Relaxed structures from a DFT study of an adatom of Ni on free-standing monolayer 1T-SnSe2

They can include metastable forms and reference structures, such as a clean host or a free molecule. Learned potentials proposed many of the starting structures, and made any amorphous part.

A slab (NiSe72Sn36), relaxed in HSE06:
109
Lattice="22.9362 0 0 -11.4681 19.8634 0 0 0 19" pbc="T T F"
Se 2.059 1.189 7.837
Se 20.879 1.188 7.836
Se 11.467 17.487 7.835
Se 5.736 1.1 8.046
Se 9.555 1.105 8.038
Se 13.381 1.105 8.037
Se 17.199 1.099 8.044
Se 0.001 4.448 8.028
Se 3.82 4.418 8.046
Se 7.641 4.412 8.04
Se 11.468 4.413 8.037
Se 15.295 4.412 8.04
Se 19.117 4.419 8.044
Se -1.913 7.733 8.033
Se 1.913 7.733 8.033
Se 5.734 7.723 8.038
Se 9.556 7.726 8.037
Se 13.381 7.726 8.038
Se 17.202 7.723 8.039
Se -3.823 11.035 8.03
Se 0 11.037 8.026
Se 3.823 11.035 8.028
Se 7.647 11.037 8.037
Se 11.468 11.04 8.04
Se 15.289 11.037 8.039
Se -5.728 14.34 8.034
Se -1.91 14.345 8.027
Se 1.909 14.345 8.026
Se 5.727 14.34 8.032
Se 9.551 14.346 8.044
Se 13.385 14.347 8.046
Se -7.616 17.64 8.029
Se 7.615 17.64 8.027
Se -3.815 17.654 8.034
Se -0.001 17.657 8.029
Se 3.813 17.654 8.032
Sn 0.001 -0.001 8.786
Sn -1.903 3.339 9.599
Sn 1.903 3.338 9.6
Sn 5.732 3.311 9.609
Sn 9.556 3.311 9.601
Sn 13.38 3.311 9.601
Sn 17.204 3.31 9.608
Sn -3.821 6.635 9.607
Sn 0 6.642 9.603
Sn 3.821 6.635 9.607
Sn 7.645 6.621 9.601
Sn 11.468 6.622 9.597
Sn 15.291 6.621 9.602
Sn -5.732 9.933 9.598
Sn -1.911 9.937 9.592
Sn 1.912 9.937 9.591
Sn 5.732 9.933 9.596
Sn 9.557 9.933 9.601
Sn 13.379 9.933 9.602
Sn -7.632 13.238 9.608
Sn -3.818 13.24 9.593
Sn 0 13.242 9.586
Sn 3.818 13.239 9.591
Sn 7.632 13.237 9.606
Sn 11.468 13.245 9.609
Sn -9.529 16.547 9.599
Sn -5.716 16.542 9.604
Sn 5.715 16.542 9.602
Sn 9.527 16.546 9.598
Sn -1.907 16.551 9.592
Sn 1.906 16.55 9.591
Sn -7.624 19.843 9.6
Sn 7.625 19.842 9.598
Sn -3.812 19.855 9.607
Sn 0 19.861 9.597
Sn 3.811 19.855 9.606
Ni -0.001 0 11.148
Se 3.8 2.195 11.144
Se 19.136 2.194 11.143
Se 11.467 15.476 11.143
Se 7.645 2.207 11.165
Se 11.468 2.206 11.161
Se 15.291 2.207 11.164
Se 0 2.29 11.154
Se 5.734 5.519 11.165
Se 9.558 5.519 11.161
Se 13.378 5.519 11.161
Se 17.203 5.518 11.164
Se -1.918 5.552 11.164
Se 1.918 5.553 11.165
Se -3.826 8.84 11.162
Se 0 8.845 11.16
Se 3.826 8.84 11.162
Se 7.644 8.829 11.16
Se 11.468 8.827 11.161
Se 15.292 8.829 11.161
Se -5.726 12.13 11.163
Se -1.908 12.14 11.154
Se 1.909 12.14 11.153
Se 5.725 12.13 11.161
Se 9.556 12.139 11.164
Se 13.379 12.14 11.165
Se -7.618 15.427 11.165
Se -3.808 15.441 11.16
Se 0 15.447 11.153
Se 3.808 15.441 11.159
Se 7.617 15.427 11.163
Se -9.487 18.72 11.152
Se -5.7 18.748 11.165
Se 5.7 18.747 11.163
Se 9.485 18.718 11.152
Se -1.899 18.758 11.162
Se 1.9 18.757 11.161

A slab (NiSe72Sn36, charge -1, net moment 1 μB), relaxed in r2SCAN+rVV10:
109
Lattice="22.8928 0 0 -11.4464 19.8258 0 0 0 19" pbc="T T F"
Se 2.079 1.203 7.803
Se 20.813 1.203 7.804
Se 11.446 17.424 7.8
Se 5.723 1.104 8.038
Se 9.547 1.108 8.041
Se 13.346 1.108 8.042
Se 17.169 1.104 8.039
Se 0 4.449 8.024
Se 3.817 4.407 8.041
Se 7.63 4.406 8.044
Se 11.446 4.395 8.043
Se 15.262 4.406 8.044
Se 19.076 4.407 8.041
Se -1.903 7.724 8.039
Se 1.902 7.724 8.039
Se 5.731 7.714 8.043
Se 9.529 7.715 8.042
Se 13.363 7.715 8.042
Se 17.161 7.714 8.044
Se -3.814 11.014 8.037
Se 0 11.008 8.034
Se 3.814 11.014 8.038
Se 7.631 11.004 8.041
Se 11.446 11.014 8.04
Se 15.261 11.003 8.04
Se -5.708 14.316 8.032
Se -1.912 14.321 8.03
Se 1.912 14.321 8.031
Se 5.708 14.316 8.033
Se 9.539 14.317 8.035
Se 13.353 14.317 8.035
Se -7.596 17.603 8.017
Se -3.806 17.612 8.032
Se 0 17.622 8.035
Se 3.806 17.612 8.034
Se 7.595 17.603 8.019
Sn 0 0 8.714
Sn -1.903 3.331 9.603
Sn 1.902 3.331 9.602
Sn 5.722 3.304 9.622
Sn 9.538 3.304 9.621
Sn 13.354 3.304 9.622
Sn 17.171 3.304 9.623
Sn -3.814 6.62 9.627
Sn 0 6.629 9.623
Sn 3.813 6.62 9.627
Sn 7.63 6.609 9.622
Sn 11.446 6.609 9.62
Sn 15.262 6.609 9.623
Sn -5.721 9.914 9.618
Sn -1.908 9.917 9.615
Sn 1.908 9.917 9.615
Sn 5.721 9.914 9.618
Sn 9.538 9.914 9.62
Sn 13.354 9.914 9.619
Sn -7.621 13.214 9.62
Sn -3.812 13.215 9.611
Sn 0 13.217 9.607
Sn 3.812 13.215 9.612
Sn 7.62 13.213 9.621
Sn 11.446 13.218 9.617
Sn -9.514 16.513 9.597
Sn -5.707 16.512 9.614
Sn -1.905 16.52 9.61
Sn 1.904 16.52 9.611
Sn 5.706 16.512 9.616
Sn 9.513 16.513 9.598
Sn -7.611 19.808 9.599
Sn -3.808 19.819 9.622
Sn 0 19.823 9.617
Sn 3.807 19.819 9.624
Sn 7.611 19.808 9.6
Ni -0.001 0.001 11.097
Se 3.795 2.19 11.167
Se 7.629 2.212 11.197
Se 11.446 2.201 11.196
Se 15.263 2.212 11.198
Se 19.098 2.19 11.168
Se 0 2.265 11.181
Se -1.902 5.532 11.197
Se 1.901 5.532 11.196
Se 5.731 5.5 11.199
Se 9.532 5.503 11.198
Se 13.36 5.503 11.199
Se 17.161 5.501 11.2
Se -3.82 8.828 11.2
Se 0 8.826 11.196
Se 3.819 8.828 11.2
Se 7.63 8.813 11.196
Se 11.446 8.82 11.197
Se 15.262 8.813 11.196
Se -5.713 12.107 11.196
Se -1.913 12.114 11.19
Se 1.913 12.114 11.19
Se 5.712 12.106 11.197
Se 9.548 12.113 11.195
Se 13.344 12.113 11.194
Se -7.606 15.413 11.19
Se -3.805 15.414 11.19
Se -0.001 15.427 11.188
Se 3.804 15.414 11.191
Se 7.606 15.413 11.191
Se 11.446 15.444 11.163
Se -9.486 18.693 11.177
Se -5.705 18.705 11.191
Se -1.894 18.719 11.195
Se 1.892 18.719 11.196
Se 5.705 18.706 11.192
Se 9.486 18.692 11.178

A slab (NiSe72Sn36, charge -1, net moment 3 μB), relaxed in r2SCAN+rVV10:
109
Lattice="22.8928 0 0 -11.4464 19.8258 0 0 0 19" pbc="T T F"
Se 2.102 1.214 7.795
Se 20.799 1.215 7.781
Se 11.451 17.408 7.761
Se 5.72 1.093 8.021
Se 9.539 1.092 8.022
Se 13.348 1.091 8.018
Se 17.166 1.084 8.006
Se 0 4.432 8
Se 3.81 4.418 8.023
Se 7.618 4.411 8.016
Se 11.435 4.403 8.004
Se 15.24 4.41 7.982
Se 19.061 4.429 7.964
Se -1.896 7.717 7.986
Se 1.904 7.718 8.019
Se 5.719 7.705 8.026
Se 9.519 7.7 8.007
Se 13.344 7.696 7.983
Se 17.157 7.711 7.972
Se -3.814 11.026 7.981
Se 0.013 11.028 8.008
Se 3.816 11.029 8.027
Se 7.623 11.019 8.017
Se 11.429 11.006 7.98
Se 15.263 11.008 7.967
Se -5.706 14.315 7.978
Se -1.899 14.321 8.006
Se 1.919 14.318 8.028
Se 5.716 14.325 8.033
Se 9.527 14.305 7.998
Se 13.353 14.285 7.956
Se -7.615 17.63 7.985
Se -3.804 17.626 8.011
Se 0.004 17.634 8.024
Se 3.823 17.622 8.032
Se 7.621 17.632 8.022
Sn 11.446 19.82 8.677
Sn -1.936 3.357 9.54
Sn -7.618 13.197 9.547
Sn -9.509 16.469 9.522
Sn 11.445 0.001 9.601
Sn 15.258 0.001 9.605
Sn 19.069 0.004 9.585
Sn 1.897 3.329 9.595
Sn 5.722 3.305 9.596
Sn 9.532 3.302 9.596
Sn 13.344 3.304 9.582
Sn 17.149 3.315 9.557
Sn -3.827 6.632 9.554
Sn -0.006 6.636 9.589
Sn 3.812 6.617 9.607
Sn 7.625 6.605 9.599
Sn 11.438 6.605 9.576
Sn 15.252 6.61 9.558
Sn -5.725 9.913 9.551
Sn -1.91 9.922 9.569
Sn 1.908 9.922 9.599
Sn 5.722 9.913 9.605
Sn 9.532 9.905 9.583
Sn 13.35 9.905 9.556
Sn -3.811 13.215 9.565
Sn 0.002 13.221 9.592
Sn 3.817 13.221 9.611
Sn 7.627 13.213 9.602
Sn 11.444 13.193 9.552
Sn -5.706 16.507 9.578
Sn -1.902 16.521 9.593
Sn 1.909 16.524 9.61
Sn 5.718 16.52 9.623
Sn 9.534 16.507 9.574
Sn -7.62 19.808 9.584
Sn -3.812 19.821 9.602
Ni 0.097 0.076 11.104
Se 19.093 2.213 11.119
Se -1.932 5.54 11.138
Se 13.356 5.514 11.148
Se 17.158 5.519 11.133
Se -3.83 8.817 11.138
Se 11.446 8.805 11.149
Se 15.265 8.804 11.133
Se -5.721 12.107 11.133
Se 13.35 12.116 11.128
Se -7.624 15.382 11.129
Se 11.469 15.414 11.106
Se 3.781 2.175 11.151
Se 7.617 2.199 11.18
Se 11.447 2.197 11.173
Se 15.261 2.214 11.163
Se -0.082 2.357 11.239
Se 1.889 5.524 11.177
Se 5.722 5.501 11.181
Se 9.535 5.513 11.168
Se -0.007 8.819 11.168
Se 3.808 8.811 11.185
Se 7.635 8.801 11.176
Se -1.917 12.122 11.155
Se 1.908 12.123 11.18
Se 5.724 12.12 11.186
Se 9.557 12.115 11.158
Se -3.809 15.401 11.161
Se -0.004 15.415 11.179
Se 3.817 15.413 11.196
Se 7.641 15.419 11.181
Se -9.465 18.589 11.193
Se -5.73 18.715 11.169
Se -1.906 18.725 11.179
Se 1.905 18.737 11.186
Se 5.738 18.738 11.185
Se 9.537 18.718 11.162

A slab (NiSe72Sn36, charge -2, net moment 2 μB), relaxed in r2SCAN+rVV10:
109
Lattice="22.8928 0 0 -11.4464 19.8258 0 0 0 19" pbc="T T F"
Se 2.081 1.201 7.8
Se 20.815 1.2 7.808
Se 11.448 17.425 7.796
Se 5.728 1.104 8.038
Se 9.543 1.099 8.04
Se 13.347 1.107 8.041
Se 17.167 1.095 8.038
Se -0.008 4.449 8.023
Se 3.824 4.414 8.04
Se 7.623 4.412 8.044
Se 11.452 4.406 8.043
Se 15.253 4.412 8.043
Se 19.082 4.413 8.039
Se -1.906 7.713 8.033
Se 1.903 7.719 8.035
Se 5.73 7.703 8.04
Se 9.532 7.712 8.045
Se 13.358 7.703 8.042
Se 17.162 7.712 8.042
Se -3.825 11.018 8.029
Se 0.006 11.014 8.023
Se 3.809 11.018 8.029
Se 7.639 11.011 8.037
Se 11.438 11.018 8.039
Se 15.267 11.011 8.037
Se -5.713 14.309 8.028
Se -1.911 14.32 8.023
Se 1.91 14.312 8.021
Se 5.711 14.316 8.029
Se 9.536 14.307 8.032
Se 13.355 14.313 8.033
Se -7.601 17.608 8.011
Se -3.802 17.621 8.029
Se -0.008 17.631 8.028
Se 3.812 17.621 8.028
Se 7.59 17.611 8.018
Sn -11.441 19.823 8.722
Sn 11.446 -0.001 9.616
Sn -1.904 3.329 9.606
Sn 1.903 3.331 9.604
Sn 5.724 3.304 9.625
Sn 9.538 3.304 9.625
Sn 13.353 3.305 9.624
Sn 17.168 3.305 9.623
Sn -3.815 6.619 9.624
Sn -0.002 6.628 9.62
Sn 3.814 6.619 9.625
Sn 7.631 6.608 9.625
Sn 11.446 6.609 9.623
Sn 15.261 6.609 9.623
Sn -5.722 9.914 9.615
Sn -1.909 9.918 9.607
Sn 1.908 9.917 9.607
Sn 5.722 9.913 9.614
Sn 9.539 9.913 9.621
Sn 13.354 9.913 9.621
Sn -7.62 13.213 9.619
Sn -3.812 13.215 9.605
Sn -0.001 13.218 9.597
Sn 3.812 13.215 9.604
Sn 7.621 13.213 9.618
Sn 11.447 13.217 9.617
Sn -9.512 16.511 9.592
Sn -5.707 16.512 9.614
Sn -1.905 16.52 9.606
Sn 1.902 16.52 9.604
Sn 5.706 16.514 9.614
Sn 9.513 16.512 9.597
Sn -7.608 19.808 9.596
Sn -3.806 19.819 9.623
Sn 3.807 19.82 9.622
Sn 7.612 19.81 9.604
Ni 22.887 0.003 11.105
Se 3.801 2.185 11.169
Se 7.623 2.202 11.203
Se 11.454 2.194 11.2
Se 15.256 2.203 11.201
Se 19.103 2.187 11.173
Se -0.003 2.268 11.192
Se -1.906 5.533 11.196
Se 1.903 5.54 11.196
Se 5.729 5.503 11.201
Se 9.535 5.514 11.204
Se 13.359 5.506 11.202
Se 17.165 5.512 11.201
Se -3.823 8.821 11.196
Se 0.007 8.824 11.192
Se 3.811 8.823 11.196
Se 7.636 8.809 11.198
Se 11.44 8.813 11.201
Se 15.272 8.809 11.198
Se -5.713 12.107 11.192
Se -1.908 12.124 11.184
Se 1.91 12.116 11.181
Se 5.712 12.116 11.193
Se 9.546 12.116 11.195
Se 13.349 12.124 11.197
Se -7.612 15.405 11.19
Se -3.796 15.408 11.189
Se -0.006 15.416 11.183
Se 3.809 15.408 11.187
Se 7.601 15.407 11.19
Se 11.452 15.44 11.162
Se -9.489 18.694 11.168
Se -5.701 18.714 11.193
Se -1.894 18.72 11.194
Se 1.896 18.726 11.195
Se 5.703 18.709 11.192
Se 9.482 18.692 11.187

A slab (NiSe72Sn36, charge -2), relaxed in r2SCAN+rVV10:
109
Lattice="22.8928 0 0 -11.4464 19.8258 0 0 0 19" pbc="T T F"
Se 2.089 1.205 7.797
Se 20.803 1.206 7.796
Se 11.447 17.413 7.794
Se 5.714 1.106 8.034
Se 9.556 1.11 8.035
Se 13.335 1.11 8.035
Se 17.178 1.107 8.032
Se -0.001 4.45 8.021
Se 3.815 4.394 8.035
Se 7.628 4.403 8.035
Se 11.446 4.38 8.03
Se 15.263 4.404 8.037
Se 19.076 4.395 8.036
Se -1.894 7.73 8.041
Se 1.892 7.729 8.038
Se 5.739 7.719 8.036
Se 9.517 7.72 8.029
Se 13.376 7.721 8.031
Se 17.152 7.72 8.041
Se -3.813 11.014 8.046
Se -0.001 10.998 8.041
Se 3.811 11.014 8.041
Se 7.629 10.991 8.033
Se 11.447 11.014 8.034
Se 15.264 10.992 8.039
Se -5.698 14.319 8.038
Se -1.921 14.324 8.04
Se 1.918 14.324 8.037
Se 5.697 14.319 8.031
Se 9.548 14.321 8.03
Se 13.345 14.322 8.033
Se -7.593 17.6 8.018
Se -3.806 17.598 8.036
Se -0.002 17.618 8.04
Se 3.804 17.599 8.032
Se 7.592 17.6 8.014
Sn -0.001 -0.001 8.702
Sn -1.902 3.329 9.6
Sn 1.901 3.329 9.599
Sn 5.722 3.302 9.617
Sn 9.538 3.303 9.612
Sn 13.354 3.303 9.612
Sn 17.17 3.302 9.618
Sn -3.815 6.617 9.627
Sn -0.001 6.627 9.624
Sn 3.813 6.617 9.624
Sn 7.631 6.607 9.612
Sn 11.446 6.607 9.607
Sn 15.261 6.607 9.616
Sn -5.723 9.912 9.622
Sn -1.909 9.915 9.624
Sn 1.907 9.915 9.621
Sn 5.721 9.912 9.615
Sn 9.538 9.911 9.611
Sn 13.353 9.911 9.614
Sn -7.622 13.212 9.624
Sn -3.813 13.214 9.622
Sn -0.001 13.216 9.618
Sn 3.812 13.214 9.617
Sn 7.621 13.212 9.618
Sn 11.446 13.217 9.614
Sn -9.514 16.513 9.596
Sn -5.707 16.51 9.62
Sn -1.905 16.519 9.619
Sn 1.904 16.518 9.616
Sn 5.705 16.51 9.615
Sn 9.512 16.512 9.594
Sn -7.612 19.806 9.598
Sn -3.808 19.818 9.622
Sn -0.001 19.823 9.615
Sn 3.807 19.818 9.62
Sn 7.611 19.806 9.596
Ni -0.001 -0.002 11.085
Se 3.795 2.189 11.164
Se 7.63 2.224 11.194
Se 11.446 2.203 11.19
Se 15.262 2.223 11.194
Se 19.097 2.188 11.164
Se 0 2.26 11.176
Se -1.892 5.526 11.199
Se 1.892 5.526 11.198
Se 5.742 5.494 11.195
Se 9.522 5.497 11.19
Se 13.369 5.496 11.191
Se 17.149 5.493 11.197
Se -3.822 8.833 11.206
Se 0 8.823 11.202
Se 3.821 8.834 11.201
Se 7.632 8.81 11.189
Se 11.445 8.829 11.19
Se 15.259 8.809 11.194
Se -5.707 12.099 11.204
Se -1.923 12.107 11.203
Se 1.924 12.107 11.2
Se 5.706 12.099 11.197
Se 9.557 12.105 11.191
Se 13.332 12.104 11.194
Se -7.607 15.423 11.195
Se -3.806 15.414 11.2
Se 0 15.437 11.199
Se 3.805 15.413 11.195
Se 7.604 15.422 11.191
Se 11.445 15.443 11.161
Se -9.488 18.693 11.175
Se -5.714 18.699 11.195
Se -1.885 18.716 11.2
Se 1.885 18.716 11.198
Se 5.713 18.698 11.192
Se 9.487 18.692 11.173

A slab (NiSe72Sn36, charge -2, net moment 4 μB), relaxed in r2SCAN+rVV10:
109
Lattice="22.8928 0 0 -11.4464 19.8258 0 0 0 19" pbc="T T F"
Se 2.098 1.214 7.789
Se 20.803 1.217 7.776
Se 11.453 17.41 7.77
Se 5.729 1.087 8.022
Se 9.53 1.093 8.027
Se 13.356 1.091 8.023
Se 17.157 1.088 8.009
Se 0.002 4.425 7.989
Se 3.809 4.42 8.014
Se 7.623 4.4 8.012
Se 11.433 4.403 8.009
Se 15.242 4.403 7.985
Se 19.055 4.433 7.964
Se -1.906 7.722 7.982
Se 1.913 7.719 8.009
Se 5.713 7.709 8.017
Se 9.531 7.699 8.005
Se 13.335 7.699 7.987
Se 17.164 7.713 7.974
Se -3.813 11.02 7.983
Se 0.008 11.032 8.005
Se 3.82 11.022 8.018
Se 7.622 11.021 8.014
Se 11.434 10.998 7.982
Se 15.26 11.011 7.976
Se -5.715 14.319 7.989
Se -1.892 14.323 8.011
Se 1.909 14.324 8.026
Se 5.726 14.326 8.03
Se 9.52 14.309 8
Se 13.366 14.285 7.964
Se -7.614 17.618 7.995
Se -3.808 17.626 8.021
Se 0.006 17.627 8.028
Se 3.821 17.626 8.035
Se 7.627 17.624 8.021
Sn 22.891 -0.001 8.683
Sn -1.937 3.359 9.538
Sn -9.51 16.469 9.536
Sn 11.445 0.001 9.608
Sn 15.259 0.002 9.609
Sn 19.071 0.005 9.587
Sn 1.897 3.329 9.584
Sn 5.72 3.304 9.591
Sn 9.531 3.302 9.6
Sn 13.345 3.304 9.589
Sn 17.15 3.316 9.56
Sn -3.827 6.632 9.554
Sn -0.006 6.635 9.582
Sn 3.812 6.618 9.597
Sn 7.624 6.605 9.595
Sn 11.438 6.604 9.58
Sn 15.253 6.61 9.563
Sn -5.725 9.913 9.557
Sn -1.91 9.922 9.568
Sn 1.908 9.922 9.591
Sn 5.722 9.913 9.598
Sn 9.532 9.905 9.583
Sn 13.35 9.904 9.563
Sn -7.619 13.197 9.558
Sn -3.811 13.215 9.573
Sn 0.003 13.221 9.593
Sn 3.818 13.221 9.607
Sn 7.628 13.213 9.601
Sn 11.445 13.192 9.558
Sn -5.708 16.507 9.593
Sn -1.902 16.521 9.602
Sn 1.91 16.524 9.613
Sn 5.721 16.521 9.623
Sn 9.537 16.506 9.577
Sn -7.623 19.806 9.592
Sn -3.814 19.821 9.609
Ni 0.097 0.074 11.111
Se 19.092 2.222 11.122
Se -1.94 5.542 11.137
Se 17.169 5.517 11.138
Se -3.826 8.815 11.14
Se 15.261 8.812 11.142
Se -5.728 12.106 11.144
Se 13.359 12.109 11.138
Se -7.624 15.378 11.142
Se 11.464 15.419 11.117
Se 3.777 2.187 11.151
Se 7.616 2.199 11.183
Se 11.443 2.206 11.182
Se 15.265 2.212 11.168
Se -0.075 2.36 11.23
Se 1.9 5.521 11.169
Se 5.709 5.502 11.177
Se 9.54 5.511 11.171
Se 13.346 5.515 11.155
Se -0.008 8.826 11.165
Se 3.811 8.808 11.177
Se 7.629 8.809 11.174
Se 11.447 8.802 11.153
Se -1.906 12.118 11.159
Se 1.901 12.122 11.178
Se 5.732 12.116 11.183
Se 9.544 12.113 11.162
Se -3.81 15.408 11.174
Se 0.001 15.412 11.184
Se 3.816 15.42 11.198
Se 7.645 15.414 11.182
Se -9.469 18.585 11.215
Se -5.724 18.715 11.18
Se -1.915 18.726 11.188
Se 1.914 18.733 11.191
Se 5.73 18.738 11.188
Se 9.541 18.711 11.17

A slab (NiSe72Sn36, charge +2), relaxed in HSE06:
109
Lattice="22.9362 0 0 -11.4681 19.8634 0 0 0 19" pbc="T T F"
Se 11.431 17.448 7.748
Se 2.075 1.243 7.756
Se 20.939 1.155 7.93
Se 3.86 4.452 7.949
Se 9.542 14.294 7.938
Se 5.79 1.119 7.974
Se -0.013 4.42 8.044
Se 7.689 4.421 7.98
Se 11.501 4.398 8.027
Se 1.893 7.741 8.02
Se 5.747 7.734 7.977
Se 9.58 7.709 7.986
Se 13.409 7.702 8.024
Se 3.802 11.046 8.014
Se 7.642 11.017 7.972
Se 11.483 10.991 7.971
Se 15.311 11.023 8.045
Se 13.396 14.29 7.965
Se 5.71 14.353 8.014
Se 7.634 17.667 8.037
Se 9.576 1.093 8.051
Se 13.398 1.092 8.072
Se 17.226 1.089 8.072
Se 15.318 4.399 8.054
Se 19.14 4.402 8.074
Se -1.917 7.728 8.083
Se 17.223 7.714 8.071
Se -3.833 11.051 8.093
Se -0.026 11.052 8.071
Se -5.755 14.376 8.094
Se -1.94 14.363 8.102
Se 1.883 14.36 8.069
Se -7.714 17.698 8.064
Se -3.859 17.662 8.097
Se -0.019 17.659 8.095
Se 3.816 17.662 8.08
Sn -11.351 19.796 8.689
Sn 3.89 0.084 9.5
Sn 1.976 3.432 9.517
Sn 5.788 3.355 9.523
Sn 7.668 6.632 9.549
Sn 3.848 6.676 9.549
Sn 9.559 9.907 9.543
Sn 7.611 13.194 9.54
Sn 11.457 13.172 9.511
Sn 9.485 16.435 9.505
Sn 13.34 16.451 9.492
Sn 7.669 0.016 9.62
Sn 11.474 0.002 9.643
Sn 9.585 3.316 9.586
Sn 13.394 3.306 9.619
Sn 17.205 3.309 9.623
Sn -1.898 3.355 9.637
Sn -3.82 6.634 9.649
Sn 11.485 6.611 9.578
Sn 15.302 6.612 9.618
Sn 0.012 6.673 9.628
Sn -5.733 9.926 9.64
Sn 5.731 9.934 9.552
Sn 13.389 9.904 9.579
Sn 1.908 9.953 9.601
Sn 3.803 13.235 9.598
Sn 15.289 13.214 9.613
Sn 5.696 16.517 9.621
Sn 7.616 19.831 9.632
Sn 3.814 19.855 9.647
Sn -1.915 9.953 9.654
Sn -3.831 13.251 9.671
Sn -0.013 13.25 9.652
Sn 1.892 16.546 9.652
Sn -5.743 16.558 9.675
Sn -1.923 16.556 9.673
Se -9.803 18.899 10.995
Ni 22.645 0.169 11.132
Se 3.812 2.229 11.063
Se 7.63 2.23 11.141
Se 5.739 5.525 11.104
Se 9.559 5.522 11.134
Se 1.961 5.555 11.134
Se 3.839 8.841 11.137
Se 7.649 8.829 11.113
Se 11.466 8.827 11.13
Se 5.734 12.122 11.133
Se 9.555 12.133 11.095
Se 13.35 12.141 11.132
Se 7.64 15.388 11.125
Se 11.443 15.445 11.053
Se 11.474 2.213 11.184
Se 15.324 2.195 11.197
Se 19.192 2.161 11.172
Se -1.866 5.508 11.215
Se 13.39 5.513 11.171
Se 17.229 5.496 11.197
Se -3.817 8.828 11.218
Se 0.014 8.846 11.198
Se 15.287 8.822 11.18
Se -1.92 12.149 11.227
Se 1.915 12.139 11.185
Se -5.761 12.152 11.212
Se 3.817 15.429 11.194
Se -7.734 15.502 11.166
Se -3.854 15.467 11.241
Se -0.011 15.452 11.227
Se 9.526 18.531 11.244
Se 5.768 18.725 11.211
Se -5.824 18.807 11.171
Se -1.935 18.775 11.216
Se 1.918 18.754 11.218
Se 0.18 2.351 11.252

A slab (NiSe72Sn36, charge +2, net moment 2 μB), relaxed in HSE06:
109
Lattice="22.9362 0 0 -11.4681 19.8634 0 0 0 19" pbc="T T F"
Se 20.858 1.2 7.383
Se 17.067 1.149 7.514
Se 19.008 4.509 7.515
Se 15.208 4.462 7.608
Se 2 1.064 7.74
Se 9.525 1.097 7.741
Se 13.32 1.106 7.669
Se 0.036 4.34 7.716
Se 3.842 4.404 7.732
Se 7.635 4.412 7.729
Se 11.426 4.427 7.69
Se -1.896 7.722 7.698
Se 1.914 7.704 7.737
Se 5.727 7.724 7.735
Se 9.538 7.736 7.715
Se 13.348 7.755 7.69
Se 17.171 7.775 7.67
Se -3.817 11.044 7.742
Se 0.01 11.031 7.747
Se 3.826 11.034 7.747
Se 7.643 11.042 7.735
Se 11.465 11.045 7.729
Se 15.281 11.066 7.741
Se 1.92 14.34 7.747
Se 9.575 14.335 7.732
Se 5.754 14.355 7.738
Se -0.005 17.647 7.742
Se 3.833 17.645 7.698
Se 11.547 17.599 7.739
Se 7.728 17.663 7.716
Se 5.706 1.082 7.801
Se -1.907 14.344 7.771
Se -5.729 14.363 7.803
Se 13.384 14.381 7.801
Se -3.835 17.644 7.804
Se -7.649 17.659 7.905
Sn 22.734 0.117 8.751
Sn 18.926 0.081 9.004
Sn 20.862 3.432 9.005
Sn 17.107 3.366 9.104
Sn 15.221 0.006 9.207
Sn 13.337 3.327 9.224
Sn 15.256 6.65 9.225
Sn 19.074 6.679 9.208
Sn 11.453 -0.001 9.287
Sn 1.996 3.315 9.294
Sn 5.775 3.317 9.317
Sn 9.555 3.317 9.29
Sn -0.003 6.637 9.286
Sn 3.832 6.63 9.305
Sn 7.645 6.629 9.292
Sn 11.45 6.632 9.267
Sn -5.74 9.945 9.288
Sn -1.908 9.939 9.297
Sn 1.912 9.934 9.313
Sn 5.733 9.932 9.305
Sn 9.55 9.928 9.292
Sn 13.373 9.931 9.291
Sn -3.805 13.232 9.34
Sn 0.007 13.238 9.325
Sn 3.821 13.241 9.313
Sn 7.643 13.231 9.305
Sn 11.484 13.204 9.317
Sn -1.894 16.543 9.34
Sn 1.907 16.547 9.297
Sn 5.719 16.548 9.286
Sn 9.596 16.478 9.293
Sn -7.622 13.221 9.351
Sn -9.504 16.494 9.449
Sn -5.687 16.526 9.418
Sn -7.568 19.848 9.449
Sn -3.792 19.854 9.351
Se 19.13 2.198 10.596
Se -0.032 2.071 10.727
Se 15.313 2.222 10.739
Se -1.953 5.445 10.746
Se 17.2 5.491 10.74
Se 5.776 18.833 10.745
Se 9.662 18.857 10.726
Se 11.484 2.216 10.835
Se 9.555 5.524 10.848
Se 13.382 5.516 10.802
Se -3.824 8.8 10.837
Se 11.462 8.827 10.848
Se 15.291 8.81 10.836
Se 1.936 18.776 10.837
Se 3.821 2.222 10.913
Se 7.661 2.216 10.889
Se 1.875 5.482 10.854
Se 5.724 5.516 10.868
Se -0.012 8.806 10.866
Se 3.813 8.82 10.873
Se 7.64 8.831 10.863
Se -5.714 12.105 10.897
Se -1.897 12.118 10.889
Se 1.919 12.135 10.883
Se 9.554 12.148 10.869
Se 13.38 12.121 10.889
Se 5.737 12.152 10.874
Se -3.778 15.424 10.938
Se 0.026 15.448 10.889
Se 11.455 15.443 10.912
Se 3.837 15.471 10.866
Se 7.659 15.5 10.854
Se -1.872 18.76 10.897
Se -7.604 15.386 10.975
Se -5.659 18.756 10.975
Se -9.307 18.616 11.169
Ni -11.271 19.752 11.617
